Relaxed structures: P212121 ZnO2H2(001) on P42/mnm MgF2(100)

3 cells of ZnO2H2(001) on 5 of MgF2(100), with [100] along [010]; the film is strained by −0.3% and −3.8% in the plane and +2.7% along its normal. The learned potential PET-MAD placed the film on the substrate, for up to three pairs of terminations. DFT then relaxed up to 6 Å on each side of the interface, with the rest of the substrate held and the rest of the film rigid, and the same atoms of each slab alone.

The interface (80 F, 60 H, 40 Mg, 60 O and 30 Zn atoms), relaxed in r2SCAN+rVV10:
270
Lattice="0 4.5863 0 -15.1333 0 0 0 0 53.76" pbc="T T F"
F -12.108 1.638 7.116
F -9.081 1.638 7.116
F -6.054 1.638 7.116
F -3.028 1.638 7.116
F -0.001 1.638 7.116
Mg -13.621 2.237 8.098
Mg -10.594 2.237 8.098
Mg -7.567 2.237 8.098
Mg -4.541 2.237 8.098
Mg -1.514 2.237 8.098
F -12.107 3.308 8.945
F -9.08 3.308 8.945
F -6.054 3.308 8.945
F -3.027 3.308 8.945
F 0 3.308 8.945
F -13.621 0.953 9.558
F -10.594 0.953 9.558
F -7.567 0.953 9.558
F -4.541 0.953 9.558
F -1.514 0.953 9.558
Mg -12.107 0.003 10.436
Mg -9.081 0.003 10.436
Mg -6.054 0.003 10.436
Mg -3.027 0.003 10.436
Mg -0.001 0.003 10.436
F -13.62 3.659 11.324
F -10.594 3.659 11.324
F -7.567 3.659 11.324
F -4.54 3.659 11.324
F -1.514 3.659 11.324
F -12.107 1.375 11.845
F -9.08 1.375 11.845
F -6.053 1.375 11.845
F -3.027 1.375 11.845
F 0 1.375 11.845
Mg -13.62 2.293 12.746
Mg -10.593 2.293 12.746
Mg -7.567 2.293 12.746
Mg -4.54 2.293 12.746
Mg -1.513 2.293 12.746
F -12.107 3.198 13.65
F -9.08 3.198 13.65
F -6.053 3.198 13.65
F -3.027 3.198 13.65
F 0 3.198 13.65
F -13.62 0.905 14.134
F -10.593 0.905 14.134
F -7.567 0.905 14.134
F -4.54 0.905 14.134
F -1.513 0.905 14.134
Mg -12.107 0 15.039
Mg -9.08 0 15.039
Mg -6.053 0 15.039
Mg -3.027 0 15.039
Mg 0 0 15.039
F -13.62 3.682 15.944
F -10.593 3.682 15.944
F -7.567 3.682 15.944
F -4.54 3.682 15.944
F -1.513 3.682 15.944
F -12.107 1.388 16.427
F -9.08 1.388 16.427
F -6.053 1.388 16.427
F -3.027 1.388 16.427
F 0 1.388 16.427
Mg -13.62 2.293 17.332
Mg -10.593 2.293 17.332
Mg -7.567 2.293 17.332
Mg -4.54 2.293 17.332
Mg -1.513 2.293 17.332
F -12.107 3.198 18.237
F -9.08 3.198 18.237
F -6.053 3.198 18.237
F -3.027 3.198 18.237
F 0 3.198 18.237
F -13.62 0.905 18.72
F -10.593 0.905 18.72
F -7.567 0.905 18.72
F -4.54 0.905 18.72
F -1.513 0.905 18.72
Mg -12.107 0 19.625
Mg -9.08 0 19.625
Mg -6.053 0 19.625
Mg -3.027 0 19.625
Mg 0 0 19.625
F -13.625 3.661 20.533
F -10.602 3.664 20.5
F -7.553 3.651 20.504
F -4.552 3.652 20.494
F -1.5 3.654 20.513
F -3.025 1.344 21.05
F -9.071 1.361 21.034
F -15.114 1.366 21.084
F -12.135 1.371 21.074
F -6.058 1.353 21.062
Mg -10.612 2.319 21.917
Mg -7.552 2.29 21.94
Mg -4.562 2.302 21.915
Mg -1.49 2.29 21.946
Mg -13.625 2.33 22.014
F -3.041 3.245 22.68
F -9.06 3.251 22.699
F -12.11 3.296 22.829
F -6.055 3.281 22.832
F -0.006 3.277 22.884
F -10.527 0.977 23.322
F -4.522 1.025 23.406
F -1.554 0.954 23.416
F -13.647 1.036 23.544
F -7.598 1.007 23.47
Mg -9.108 4.485 24.137
Mg -3.061 4.492 24.097
Mg -12.021 0.106 24.315
Mg -0.04 0.016 24.422
Mg -6.023 0.06 24.357
F -1.669 3.457 24.978
F -10.53 3.586 25.006
F -7.629 3.659 25.102
F -4.462 3.747 25.126
F -13.523 3.76 25.27
O -11.484 1.2 25.935
O -0.729 1.027 26.095
O -6.072 1.157 26.057
Zn -2.013 2.372 26.635
Zn -12.409 2.676 26.649
H -0.904 0.305 26.745
H -6.1 0.438 26.727
H -11.442 0.537 26.657
H -4.473 1.757 26.676
H -9.774 1.854 26.664
Zn -7.311 2.453 26.677
H -14.626 1.671 26.951
O -9.076 2.031 27.33
O -3.77 1.986 27.33
O -13.971 2.041 27.599
O -6.388 3.665 27.881
O -1.335 3.681 27.9
O -11.481 3.84 27.888
H -3.61 0.711 28.447
H -8.753 0.737 28.453
H -7.058 4.038 28.502
H -2.072 4.022 28.468
H -12.169 4.146 28.533
H -13.712 0.797 28.559
Zn -4.699 3.131 28.666
Zn -9.864 3.207 28.718
Zn -14.853 3.229 28.856
O -8.569 0.047 29.131
O -3.496 0.014 29.139
O -13.588 0.064 29.228
O -4.932 2.314 30.432
O -9.994 2.338 30.459
O -15.077 2.357 30.571
Zn -13.814 0.919 30.944
Zn -8.755 0.878 30.895
Zn -3.697 0.86 30.896
H -11.45 1.734 31.143
H -6.402 1.726 31.143
H -9.88 3.042 31.146
H -4.824 3.026 31.108
H -1.343 1.758 31.168
H -14.947 3.067 31.256
O -12.146 1.407 31.762
O -7.101 1.407 31.762
O -2.057 1.407 31.762
O -14.677 4.327 32.243
O -9.632 4.327 32.243
O -4.588 4.327 32.243
H -12.419 2.688 32.797
H -7.375 2.688 32.797
H -2.33 2.688 32.797
H -13.985 4.03 32.879
H -8.941 4.03 32.879
H -3.896 4.03 32.879
Zn -11.283 0.258 33.105
Zn -6.239 0.258 33.105
Zn -1.194 0.258 33.105
O -12.53 3.384 33.494
O -7.485 3.384 33.494
O -2.441 3.384 33.494
O -11.116 1.095 34.865
O -6.072 1.095 34.865
O -1.028 1.095 34.865
Zn -12.385 2.548 35.243
Zn -7.34 2.548 35.243
Zn -2.296 2.548 35.243
H -11.28 0.391 35.55
H -6.235 0.391 35.55
H -1.191 0.391 35.55
H -14.748 1.656 35.498
H -9.703 1.656 35.498
H -4.659 1.656 35.498
O -14.046 2.024 36.091
O -9.002 2.024 36.091
O -3.957 2.024 36.091
O -11.505 3.699 36.582
O -6.46 3.699 36.582
O -1.416 3.699 36.582
H -13.76 0.76 37.14
H -8.715 0.76 37.14
H -3.671 0.76 37.14
H -12.199 3.994 37.217
H -7.155 3.994 37.217
H -2.11 3.994 37.217
Zn -14.893 3.186 37.435
Zn -9.849 3.186 37.435
Zn -4.805 3.186 37.435
O -13.646 0.057 37.829
O -8.601 0.057 37.829
O -3.557 0.057 37.829
O -15.048 2.359 39.198
O -10.004 2.359 39.198
O -4.959 2.359 39.198
Zn -13.798 0.889 39.578
Zn -8.754 0.889 39.578
Zn -3.709 0.889 39.578
H -11.447 1.771 39.833
H -6.402 1.771 39.833
H -1.358 1.771 39.833
H -14.887 3.065 39.881
H -9.842 3.065 39.881
H -4.798 3.065 39.881
O -12.146 1.407 40.434
O -7.101 1.407 40.434
O -2.057 1.407 40.434
O -14.677 4.327 40.914
O -9.632 4.327 40.914
O -4.588 4.327 40.914
H -12.419 2.688 41.469
H -7.375 2.688 41.469
H -2.33 2.688 41.469
H -13.973 3.997 41.529
H -8.928 3.997 41.529
H -3.884 3.997 41.529
Zn -11.283 0.258 41.766
Zn -6.239 0.258 41.766
Zn -1.195 0.258 41.766
O -12.54 3.391 42.16
O -7.495 3.391 42.16
O -2.451 3.391 42.16
O -11.132 1.094 43.515
O -6.088 1.094 43.515
O -1.043 1.094 43.515
Zn -12.372 2.541 43.912
Zn -7.328 2.541 43.912
Zn -2.283 2.541 43.912
H -11.316 0.386 44.186
H -6.272 0.386 44.186
H -1.227 0.386 44.186
H -14.725 1.706 44.224
H -9.68 1.706 44.224
H -4.636 1.706 44.224
O -14.033 2.104 44.802
O -8.988 2.104 44.802
O -3.944 2.104 44.802
O -11.534 3.719 45.244
O -6.489 3.719 45.244
O -1.445 3.719 45.244
Zn -14.799 3.583 45.783
Zn -9.755 3.583 45.783
Zn -4.71 3.583 45.783
H -12.254 4.065 45.901
H -7.21 4.065 45.901
H -2.165 4.065 45.901
H -13.565 0.839 46.325
H -8.52 0.839 46.325
H -3.476 0.839 46.325
O -13.47 4.516 46.643
O -8.425 4.516 46.643
O -3.381 4.516 46.643

The strained slab of P212121 ZnO2H2(001) alone (60 H, 60 O and 30 Zn atoms), relaxed in r2SCAN+rVV10:
150
Lattice="0 4.5863 0 -15.1333 0 0 0 0 34.56" pbc="T T F"
O -0.824 1.258 6.948
O -10.915 1.246 6.964
O -5.87 1.249 6.956
H -11.005 0.323 7.243
H -5.96 0.325 7.225
H -0.912 0.331 7.209
H -14.738 1.686 7.715
H -9.696 1.678 7.721
H -4.652 1.676 7.72
Zn -7.2 2.148 7.844
Zn -2.157 2.148 7.844
Zn -12.245 2.151 7.847
O -14.024 2.018 8.382
O -8.979 2.013 8.384
O -3.936 2.01 8.384
O -11.484 3.636 8.823
O -6.44 3.635 8.82
O -1.4 3.637 8.819
H -12.175 4.028 9.406
H -7.13 4.026 9.405
H -2.09 4.026 9.404
H -13.815 0.759 9.451
H -8.767 0.758 9.453
H -3.72 0.756 9.453
Zn -14.876 3.194 9.709
Zn -9.825 3.191 9.71
Zn -4.781 3.191 9.71
O -13.636 0.054 10.125
O -8.588 0.053 10.126
O -3.541 0.051 10.127
O -15.049 2.342 11.458
O -10.004 2.342 11.461
O -4.959 2.341 11.46
Zn -13.799 0.888 11.876
Zn -8.754 0.887 11.876
Zn -3.709 0.887 11.876
H -11.442 1.742 12.118
H -6.397 1.742 12.119
H -1.353 1.743 12.118
H -14.924 3.048 12.142
H -9.88 3.049 12.144
H -4.834 3.047 12.144
O -12.145 1.411 12.731
O -7.1 1.411 12.731
O -2.056 1.411 12.731
O -14.676 4.332 13.212
O -9.632 4.332 13.212
O -4.587 4.332 13.212
H -12.418 2.692 13.766
H -7.374 2.692 13.766
H -2.329 2.692 13.766
H -13.984 4.035 13.848
H -8.94 4.035 13.848
H -3.896 4.035 13.848
Zn -11.283 0.263 14.074
Zn -6.238 0.263 14.074
Zn -1.194 0.263 14.074
O -12.529 3.389 14.463
O -7.484 3.389 14.463
O -2.44 3.389 14.463
O -11.116 1.099 15.834
O -6.071 1.099 15.834
O -1.027 1.099 15.834
Zn -12.384 2.552 16.212
Zn -7.34 2.552 16.212
Zn -2.295 2.552 16.212
H -11.279 0.396 16.519
H -6.234 0.396 16.519
H -1.19 0.396 16.519
H -14.747 1.66 16.467
H -9.702 1.66 16.467
H -4.658 1.66 16.467
O -14.045 2.028 17.06
O -9.001 2.028 17.06
O -3.956 2.028 17.06
O -11.504 3.704 17.551
O -6.46 3.704 17.551
O -1.415 3.704 17.551
H -13.759 0.765 18.109
H -8.714 0.765 18.109
H -3.67 0.765 18.109
H -12.198 3.999 18.186
H -7.154 3.999 18.186
H -2.109 3.999 18.186
Zn -14.893 3.191 18.404
Zn -9.848 3.191 18.404
Zn -4.804 3.191 18.404
O -13.645 0.061 18.798
O -8.6 0.061 18.798
O -3.556 0.061 18.798
O -15.047 2.364 20.167
O -10.003 2.364 20.167
O -4.958 2.364 20.167
Zn -13.797 0.894 20.548
Zn -8.753 0.894 20.548
Zn -3.708 0.894 20.548
H -11.446 1.775 20.802
H -6.401 1.775 20.802
H -1.357 1.775 20.802
H -14.886 3.069 20.85
H -9.842 3.069 20.85
H -4.797 3.069 20.85
O -12.145 1.411 21.403
O -7.1 1.411 21.403
O -2.056 1.411 21.403
O -14.676 4.332 21.883
O -9.632 4.332 21.883
O -4.587 4.332 21.883
H -12.418 2.692 22.438
H -7.374 2.692 22.438
H -2.329 2.692 22.438
H -13.972 4.001 22.498
H -8.928 4.001 22.498
H -3.883 4.001 22.498
Zn -11.283 0.262 22.735
Zn -6.238 0.262 22.735
Zn -1.194 0.262 22.735
O -12.539 3.395 23.129
O -7.494 3.395 23.129
O -2.45 3.395 23.129
O -11.131 1.098 24.484
O -6.087 1.098 24.484
O -1.042 1.098 24.484
Zn -12.371 2.546 24.881
Zn -7.327 2.546 24.881
Zn -2.283 2.546 24.881
H -11.315 0.391 25.155
H -6.271 0.391 25.155
H -1.226 0.391 25.155
H -14.724 1.71 25.193
H -9.679 1.71 25.193
H -4.635 1.71 25.193
O -14.032 2.108 25.771
O -8.987 2.108 25.771
O -3.943 2.108 25.771
O -11.533 3.724 26.213
O -6.489 3.724 26.213
O -1.444 3.724 26.213
Zn -14.798 3.588 26.752
Zn -9.754 3.588 26.752
Zn -4.709 3.588 26.752
H -12.253 4.07 26.87
H -7.209 4.07 26.87
H -2.164 4.07 26.87
H -13.564 0.844 27.294
H -8.519 0.844 27.294
H -3.475 0.844 27.294
O -13.469 4.52 27.612
O -8.425 4.52 27.612
O -3.38 4.52 27.612
